Ca4AsI5 (I4/mmm)

Ca4AsI5 was modelled from Mg4AsI5 (I4/mmm; itself a randomly generated crystal) by replacing Mg by Ca.

How was it computed?
VASP relaxed the cell in PBE+D3(BJ), with PBE PAW potentials (Ca_sv, As, I), a 450 eV cutoff, Gaussian smearing of 0.1 eV. That geometry also served for the hybrid PBE0@PBE (GPAW).

Computing times, on virtual CPUs of a shared server
Method | k-points | One run
PBE+D3(BJ) (VASP) | 5×5×5 | not given
PBE0@PBE (GPAW) | 3×3×3 | 8.8 min on 4 CPUs
One run is the wall time to compute the 10-atom cell from scratch, at fixed geometry with those k-points, plus any analysis of its bands, orbitals and charges, which differs between methods.

A machine-learned potential finds that this structure, once disturbed, distorts and gains at least 60 meV per atom. Spin-orbit coupling is left out of the properties listed below, though the crystal holds I. The formation energy's elemental references include the I2 molecule.

What does the calculation predict?
Property | PBE+D3(BJ) | PBE0@PBE
Band gap (eV) | 1.91 | 3.58
Formation energy (eV/atom) | −1.693 | n/a
Volume per atom (Å³) | 39.05 | n/a
Harmonic-mean electron mass (m_e) | 0.425 | n/a
Harmonic-mean hole mass (m_e) | 0.71 | n/a

In PBE+D3(BJ) the gap is direct; the valence edge is mainly As p; the conduction edge is mainly Ca d.

Where are the atoms?
{"space_group": "I4/mmm (No. 139)", "abc_angstrom": [6.132, 6.132, 20.767], "angles": [90, 90, 90], "sites": [["Ca", "4c", 0, 0.5, 0], ["Ca", "4e", 0, 0, 0.3649], ["As", "2b", 0, 0, 0.5], ["I", "2a", 0, 0, 0], ["I", "8g", 0, 0.5, 0.1528]]}